Relaxed surfaces of WO3 (P63/m)

Miller indices refer to the conventional cell with roughly a = 10.6 Å, c = 3.8 Å. A slab's termination, or an adsorbate's site, needn't be the most stable one. Unless it was free, the lattice is the bulk crystal's, which may come from another functional.

A (10-10) slab (36 O and 12 W atoms), relaxed in r2SCAN+U:
48
Lattice="3.7262 0 0 0 10.7064 0 0 0 33.017" pbc="T T F"
O 0.932 6.448 7.071
W 0.932 5.773 8.616
O 2.795 5.38 8.806
O 0.932 3.682 8.894
O 0.932 1.192 9.826
O 0.932 7.098 9.806
O 2.795 9.393 9.874
W 0.932 2.771 10.412
O 2.795 2.897 11.008
O 0.932 4.871 11.37
W 2.795 9.339 11.554
O 2.795 7.137 11.738
W 0.932 6.553 11.93
O 0.932 8.807 11.881
O 2.795 0.341 11.971
O 0.932 2.194 12.535
W 2.795 2.197 13.173
O 0.932 6.428 13.617
O 2.795 3.745 13.854
O 2.795 9.112 13.852
O 2.795 1.123 14.551
W 2.795 9.723 15.489
O 0.932 10.283 15.77
O 2.795 8.317 16.422
O 0.932 2.39 16.595
O 2.795 0.424 17.247
W 0.932 0.983 17.528
O 0.932 9.584 18.466
O 0.932 1.595 19.165
O 0.932 6.962 19.163
O 2.795 4.279 19.4
W 0.932 8.51 19.844
O 2.795 8.513 20.482
O 0.932 10.365 21.046
O 2.795 1.899 21.136
W 2.795 4.153 21.087
O 0.932 3.57 21.279
W 0.932 1.368 21.463
O 2.795 5.835 21.647
O 0.932 7.81 22.009
W 2.795 7.936 22.605
O 0.932 1.313 23.143
O 2.795 3.609 23.211
O 2.795 9.515 23.191
O 2.795 7.025 24.123
O 0.932 5.326 24.211
W 2.795 4.933 24.401
O 2.795 4.258 25.946

A (20-21) slab (72 O and 24 W atoms), relaxed in r2SCAN+U:
96
Lattice="10.7064 0 0 5.3532 11.8958 0 0 0 27.6423" pbc="T T F"
O 9.774 11.718 6.601
O 7.374 7.275 7.095
O 3.872 5.969 7.654
W 10.108 11.376 8.229
O 13.182 8.196 8.417
O 11.881 10.859 8.43
O 9.146 10.003 8.724
W 7.282 7.353 8.779
O 5.419 7.989 8.821
O 14.497 10.55 8.908
W 3.893 7.009 8.989
O 9.103 7.331 9.178
O 4.417 0.926 9.302
W 13.093 9.774 9.44
O 6.801 5.762 9.494
O 5.44 3.344 9.841
O 7.418 8.743 10.241
O 11.22 8.953 10.206
O 6.851 11.457 10.242
O 4.282 5.89 10.337
O 2.681 2.743 10.435
W 9.551 8.537 10.603
O 13.91 8.384 10.681
W 4.184 2.087 10.821
W 6.001 4.681 10.924
O 12.993 10.61 11.204
O 6.388 1.311 11.377
O 7.521 4.14 11.427
W 6.758 10.222 11.398
O 5.04 10.009 11.619
O 8.976 10.106 11.626
O 9.048 1.041 11.752
O 9.666 7.412 11.852
O 3.821 0.865 12.047
O 4.76 3.557 12.133
W 7.574 0.371 12.249
W 13.882 8.986 12.508
O 5.711 5.79 12.589
O 6.962 8.455 12.795
O 12.391 8.365 13.005
O 7.201 11.199 13.025
O 11.161 11.186 13.134
O 1.406 2.025 13.31
O 2.921 5.267 13.301
W 9.434 11 13.326
O 4.34 7.98 13.35
O 13.877 10.646 13.553
W 4.34 4.516 13.824
W 6.366 7.156 13.819
O 7.536 1.026 14.09
W 1.272 0.672 14.317
O 6.366 3.692 14.292
O 7.785 6.405 14.342
O 9.3 9.647 14.333
O 10.251 0.486 14.508
O 3.505 0.473 14.618
O 9.022 3.307 14.637
O 3.745 3.217 14.847
W 7.531 2.686 15.134
O 4.996 5.882 15.054
W 13.839 11.301 15.394
O 5.946 8.115 15.51
O 6.886 10.807 15.596
O 11.747 4.26 15.791
O 12.365 10.631 15.89
O 1.731 1.566 16.016
O 5.667 1.663 16.023
W 3.948 1.45 16.244
O 13.892 7.532 16.215
O 15.025 10.361 16.265
O 8.42 1.062 16.438
W 4.706 6.991 16.718
W 6.523 9.585 16.821
W 11.862 3.135 17.04
O 7.503 3.288 16.962
O 8.025 8.929 17.207
O 6.425 5.782 17.305
O 3.856 0.215 17.4
O 10.193 2.719 17.436
O 3.288 2.929 17.401
O 5.266 8.328 17.801
O 3.906 5.91 18.149
W 8.32 1.898 18.203
O 6.289 10.746 18.34
O 12.31 4.341 18.464
O 6.916 1.122 18.734
W 6.813 4.663 18.653
O 5.287 3.683 18.822
O 1.56 1.669 18.919
W 3.425 4.319 18.864
O 9.532 0.813 19.212
O 8.231 3.476 19.225
W 0.599 0.296 19.414
O 6.834 5.703 19.988
O 3.333 4.397 20.548
O 6.286 11.85 21.041

A (11-21) slab (72 O and 24 W atoms), relaxed in r2SCAN+U:
96
Lattice="11.3363 0 0 -3.831 10.6694 0 0 0 28.1704" pbc="T T F"
O 0.818 9.732 6.654
O 3.717 6.223 6.792
O 8.095 5.954 7.518
O 2.865 8.335 8.215
W 1.234 9.18 8.205
W 3.48 6.48 8.445
O -0.897 5.337 8.745
O 0.121 7.907 8.701
O 1.849 5.908 9.035
O 4.557 5.087 9.068
W 8.463 5.703 9.152
O 1.178 10.543 9.416
O 8.377 3.932 9.697
O 6.769 1.702 9.984
W 0.175 6.077 9.987
O 6.975 6.218 9.953
O 4.433 7.318 9.99
O -1.746 6.817 10.415
O 6.269 9.307 10.472
W 5.124 5.402 10.894
O 3.683 9.977 10.862
O 9.316 1.766 11.039
W 7.891 2.676 11.023
O 0.375 4.77 11.033
W 5.496 0.622 11.129
O -1.65 9.486 11.106
O 6.166 4.029 11.242
W 4.866 8.755 11.243
O 4.184 1.656 11.339
O 0.406 7.458 11.439
O 3.655 5.004 11.639
W -1.688 8.052 12.002
O 5.645 6.84 12.107
O 1.302 9.895 12.155
O 6.769 1.55 12.404
O 3.124 7.833 12.383
O 8.022 8.009 12.638
O 8.177 3.557 12.814
O -1.515 5.99 12.938
W 1.499 7.908 13.028
O 5.427 9.084 13.107
O -0.018 0.259 13.385
O -0.609 8.556 13.538
O 1.337 6.435 13.846
W 6.29 7.145 13.906
O 8.857 1.167 14.018
O -0.656 3.657 14.002
W 9.314 4.648 13.953
W 6.921 2.317 14.217
O 5.555 3.308 14.168
O 7.379 5.797 14.153
O 3.562 0.53 14.324
W 6.115 10.489 14.264
O 1.677 9.078 14.632
O 4.917 6.705 14.786
O 6.978 8.55 15.064
W -0.431 9.726 15.142
O 6.414 0.974 15.233
O 8.059 3.408 15.357
O 4.383 9.625 15.532
O -1.87 5.415 15.767
O -2.056 9.801 15.787
O -0.233 7.739 16.015
O 10.59 0.124 16.064
W 2.756 9.582 16.169
O 1.244 1.961 16.531
O 0.662 10.176 16.731
O 0.715 5.309 16.831
O 10.07 2.936 16.929
W 7.539 8.879 16.928
W -0.597 6.342 17.042
O 4.524 2.195 17.137
W 8.345 4.288 17.148
O 6.92 5.199 17.131
O 2.719 8.148 17.064
W -0.225 1.562 17.276
O -2.615 7.657 17.309
O 6.135 8.327 17.698
O 6.645 0.147 17.756
O 9.26 0.747 18.217
W 4.724 0.887 18.184
O -1.87 5.263 18.186
O -3.365 10.316 18.181
O 7.859 3.033 18.474
O -0.109 7.091 18.755
W 7.772 1.261 19.019
O 3.051 1.056 19.136
O 0.342 1.878 19.102
O 5.797 1.627 19.425
O 0.948 9.727 19.469
W 1.419 0.484 19.726
W -0.166 8.454 19.965
O -1.797 9.299 19.955
O 8.141 1.01 20.652
O 1.182 0.741 21.378
O 0.25 7.902 21.517

A (11-20) slab (36 O and 12 W atoms), relaxed in r2SCAN+U with the first 24 atoms held:
48
Lattice="3.7262 0 0 0 18.5441 0 0 0 27.6013" pbc="T T F"
O 0.932 4.614 11.542
O 0.932 17.808 11.537
W 2.795 17.509 12.083
O 0.932 1.967 12.234
W 2.795 13.595 12.425
O 2.795 11.908 12.492
O 2.795 6.769 12.723
O 2.795 15.853 12.653
O 0.932 13.918 12.957
W 0.932 3.288 13.383
O 2.795 3.91 13.37
O 2.795 18.411 13.51
O 0.932 9.406 14.091
O 0.932 5.362 14.231
W 2.795 5.984 14.218
O 2.795 13.898 14.644
O 0.932 2.503 14.878
O 0.932 11.963 14.949
O 0.932 15.908 15.109
W 0.932 14.221 15.177
O 2.795 7.305 15.367
W 0.932 10.307 15.518
O 2.795 4.658 16.059
O 2.795 10.008 16.064
O 2.795 15.817 7.392
O 0.932 0.059 8.759
O 0.932 14.698 9.04
W 2.795 15.244 8.985
O 2.795 4.479 9.353
O 0.932 2.625 9.473
O 0.932 6.464 9.509
W 0.932 4.797 9.807
O 2.795 16.666 10.003
W 0.932 1.009 10.153
O 2.795 0.745 10.713
O 2.795 13.863 10.693
O 0.932 8.527 16.889
O 0.932 13.953 16.908
W 2.795 8.263 17.448
O 0.932 11.15 17.598
W 2.795 4.475 17.794
O 2.795 2.808 18.092
O 2.795 6.647 18.128
O 0.932 4.793 18.248
W 0.932 12.572 18.617
O 2.795 13.118 18.562
O 2.795 9.213 18.842
O 0.932 12 20.209
